Relaxed surfaces of MnPd3 (I4/mmm)

Miller indices refer to the conventional cell with roughly a = 3.9 Å, c = 15.7 Å. A slab's termination, or an adsorbate's site, needn't be the most stable one. Unless it was free, the lattice is the bulk crystal's, which may come from another functional.

A (114) slab (20 Mn and 60 Pd atoms), relaxed in r2SCAN:
80
Lattice="5.5111 0 0 0 19.1454 0 0 0 23.3051" pbc="T T F"
Pd 1.387 5.563 7.147
Pd 4.124 5.563 7.147
Pd 1.368 15.136 7.147
Pd 4.143 15.136 7.147
Pd 1.372 0.777 7.153
Pd 4.139 0.777 7.153
Pd 0 3.158 7.153
Mn 2.756 3.161 7.211
Pd 2.756 7.939 7.163
Mn 0 7.971 7.229
Pd 1.383 10.35 7.153
Pd 4.128 10.35 7.153
Mn 0 12.734 7.211
Pd 2.756 12.731 7.153
Pd 0 17.512 7.163
Mn 2.756 17.544 7.229
Mn 0 1.59 9.381
Pd 2.756 1.569 9.397
Pd 1.376 3.973 9.402
Pd 4.135 3.973 9.402
Pd 0 6.363 9.403
Mn 2.756 6.358 9.366
Pd 1.384 8.76 9.416
Pd 4.127 8.76 9.416
Pd 0 11.142 9.397
Mn 2.756 11.163 9.381
Pd 1.38 13.546 9.402
Pd 4.132 13.546 9.402
Mn 0 15.931 9.366
Pd 2.756 15.936 9.403
Pd 1.371 18.332 9.416
Pd 4.14 18.332 9.416
Pd 2.756 4.768 11.643
Mn 0 9.563 11.65
Pd 0 14.34 11.643
Mn 2.756 19.136 11.65
Pd 1.378 2.38 11.653
Pd 4.133 2.38 11.653
Mn 0 4.769 11.655
Pd 1.379 7.166 11.653
Pd 4.132 7.166 11.653
Pd 2.756 9.564 11.662
Pd 1.378 11.952 11.653
Pd 4.133 11.952 11.653
Mn 2.756 14.341 11.655
Pd 1.377 16.739 11.653
Pd 4.135 16.739 11.653
Pd 0 19.137 11.662
Pd 1.38 0.786 13.903
Pd 4.132 0.786 13.903
Pd 0 3.19 13.908
Mn 2.756 3.169 13.924
Pd 1.384 5.572 13.889
Pd 4.127 5.572 13.889
Pd 0 7.968 13.902
Mn 2.756 7.974 13.939
Pd 1.376 10.359 13.903
Pd 4.135 10.359 13.903
Mn 0 12.742 13.924
Pd 2.756 12.763 13.908
Pd 1.371 15.145 13.889
Pd 4.14 15.145 13.889
Mn 0 17.547 13.939
Pd 2.756 17.541 13.902
Mn 0 1.598 16.094
Mn 0 6.361 16.076
Pd 2.756 6.393 16.142
Mn 2.756 11.171 16.094
Mn 2.756 15.933 16.076
Pd 0 15.965 16.142
Pd 2.756 1.601 16.152
Pd 1.383 3.982 16.152
Pd 4.128 3.982 16.152
Pd 1.387 8.769 16.158
Pd 4.124 8.769 16.158
Pd 0 11.174 16.152
Pd 1.372 13.555 16.152
Pd 4.139 13.555 16.152
Pd 1.368 18.342 16.158
Pd 4.143 18.342 16.158

A (001) slab (4 Mn and 12 Pd atoms, net moment 0.6 μB), relaxed in r2SCAN with the first 8 atoms held:
16
Lattice="3.8969 0 0 0 3.8969 0 0 0 27.9792" pbc="T T F"
Mn 0 0 11.044
Pd 1.948 1.948 11.057
Pd 1.948 0 13.012
Pd 0 1.948 13.012
Pd 0 0 14.967
Mn 1.948 1.948 14.98
Pd 1.948 0 16.926
Pd 0 1.948 16.926
Pd 1.948 1.948 7.099
Mn 0 0 7.212
Pd 1.948 0 9.079
Pd 0 1.948 9.079
Pd 0 0 18.864
Mn 1.948 1.948 18.903
Pd 1.948 0 20.783
Pd 0 1.948 20.783

A (116) slab (24 Mn and 72 Pd atoms, net moment 0.7 μB), relaxed in r2SCAN:
96
Lattice="5.5111 0 0 0 22.7685 0 0 0 25.6473" pbc="T T F"
Pd 1.373 21.201 7.268
Pd 4.138 21.201 7.268
Pd 0 0.726 7.667
Mn 2.756 0.683 7.732
Pd 0 12.017 7.688
Mn 2.756 12.118 7.791
Pd 1.389 3.042 8.112
Pd 4.122 3.042 8.112
Pd 1.381 14.4 8.104
Pd 4.13 14.4 8.104
Pd 2.756 16.707 8.545
Mn 0 5.369 8.639
Pd 2.756 5.357 8.569
Mn 0 16.745 8.619
Pd 1.385 7.707 9.031
Pd 4.127 7.707 9.031
Pd 1.38 19.064 8.963
Pd 4.131 19.064 8.963
Pd 2.756 10.034 9.423
Mn 0 10.042 9.482
Mn 0 21.453 9.537
Pd 2.756 21.413 9.577
Pd 1.375 1.018 10.028
Pd 4.136 1.018 10.028
Pd 1.369 12.374 10.015
Pd 4.142 12.374 10.015
Mn 2.756 3.361 10.44
Mn 2.756 14.731 10.42
Pd 0 3.355 10.476
Pd 0 14.736 10.469
Pd 1.384 5.701 10.931
Pd 4.127 5.701 10.931
Pd 1.385 17.088 10.909
Pd 4.126 17.088 10.909
Pd 0 19.428 11.349
Mn 2.756 8.05 11.385
Pd 0 8.053 11.38
Mn 2.756 19.417 11.37
Pd 1.381 10.38 11.875
Pd 4.13 10.38 11.875
Pd 1.373 21.776 11.912
Pd 4.138 21.776 11.912
Mn 0 1.346 12.396
Pd 2.756 1.349 12.371
Mn 0 12.717 12.384
Pd 2.756 12.724 12.359
Pd 1.38 3.697 12.833
Pd 4.131 3.697 12.833
Pd 1.38 15.07 12.814
Pd 4.131 15.07 12.814
Mn 0 6.05 13.263
Pd 2.756 6.043 13.289
Mn 0 17.421 13.251
Pd 2.756 17.418 13.276
Pd 1.373 19.759 13.735
Pd 4.138 19.759 13.735
Pd 1.381 8.387 13.772
Pd 4.13 8.387 13.772
Pd 0 10.714 14.268
Mn 2.756 10.717 14.262
Pd 0 22.107 14.298
Mn 2.756 22.118 14.277
Pd 1.385 1.679 14.738
Pd 4.126 1.679 14.738
Pd 1.384 13.066 14.716
Pd 4.127 13.066 14.716
Pd 0 4.031 15.178
Mn 2.756 4.035 15.227
Pd 0 15.412 15.172
Mn 2.756 15.406 15.207
Pd 1.369 6.393 15.632
Pd 4.142 6.393 15.632
Pd 1.375 17.749 15.62
Pd 4.136 17.749 15.62
Mn 0 20.082 16.11
Pd 2.756 20.123 16.07
Mn 0 8.725 16.165
Pd 2.756 8.733 16.225
Pd 1.385 11.059 16.616
Pd 4.127 11.059 16.616
Pd 1.38 22.472 16.684
Pd 4.131 22.472 16.684
Mn 0 2.021 17.028
Mn 0 13.398 17.008
Pd 2.756 2.059 17.103
Pd 2.756 13.41 17.078
Pd 1.381 4.366 17.544
Pd 4.13 4.366 17.544
Pd 1.389 15.725 17.535
Pd 4.122 15.725 17.535
Mn 2.756 6.649 17.856
Mn 2.756 18.083 17.915
Pd 0 6.75 17.959
Pd 0 18.04 17.981
Pd 1.373 20.334 18.38
Pd 4.138 20.334 18.38

A (112) slab (16 Mn and 48 Pd atoms), relaxed in r2SCAN:
64
Lattice="5.5111 0 0 0 16.596 0 0 0 24.6768" pbc="T T F"
Pd 1.355 6.863 7.243
Pd 4.156 6.863 7.243
Mn 0 4.646 7.895
Pd 2.756 4.592 7.856
Mn 0 12.853 7.929
Pd 2.756 12.877 7.877
Pd 1.375 10.591 8.418
Pd 4.136 10.591 8.418
Pd 1.378 2.34 8.469
Pd 4.133 2.34 8.469
Mn 0 0.048 9.119
Pd 2.756 0.033 9.075
Mn 0 8.306 9.07
Pd 2.756 8.325 9.082
Pd 1.371 14.367 9.649
Pd 4.14 14.367 9.649
Pd 1.38 6.024 9.799
Pd 4.131 6.024 9.799
Mn 2.756 11.999 10.343
Pd 0 3.7 10.431
Mn 2.756 3.716 10.404
Pd 0 11.994 10.377
Pd 1.373 9.68 11.032
Pd 4.138 9.68 11.032
Pd 1.383 1.407 11.054
Pd 4.128 1.407 11.054
Mn 2.756 15.703 11.648
Pd 0 7.393 11.736
Mn 2.756 7.407 11.7
Pd 0 15.688 11.658
Pd 1.377 13.397 12.296
Pd 4.134 13.397 12.296
Pd 1.379 5.092 12.381
Pd 4.133 5.092 12.381
Pd 2.756 11.096 12.94
Mn 0 2.785 13.029
Pd 2.756 2.801 13.019
Mn 0 11.082 12.976
Pd 1.373 0.486 13.623
Pd 4.138 0.486 13.623
Pd 1.382 8.809 13.644
Pd 4.129 8.809 13.644
Pd 2.756 14.788 14.246
Mn 0 6.49 14.333
Pd 2.756 6.495 14.299
Mn 0 14.772 14.273
Pd 1.375 12.465 14.878
Pd 4.136 12.465 14.878
Pd 1.384 4.122 15.029
Pd 4.127 4.122 15.029
Mn 2.756 1.845 15.559
Pd 0 1.859 15.603
Pd 0 10.164 15.594
Mn 2.756 10.183 15.606
Pd 1.378 16.148 16.208
Pd 4.133 16.148 16.208
Pd 1.381 7.898 16.259
Pd 4.131 7.898 16.259
Mn 2.756 5.637 16.747
Pd 0 5.613 16.8
Mn 2.756 13.842 16.782
Pd 0 13.896 16.821
Pd 1.401 11.625 17.434
Pd 4.11 11.625 17.434
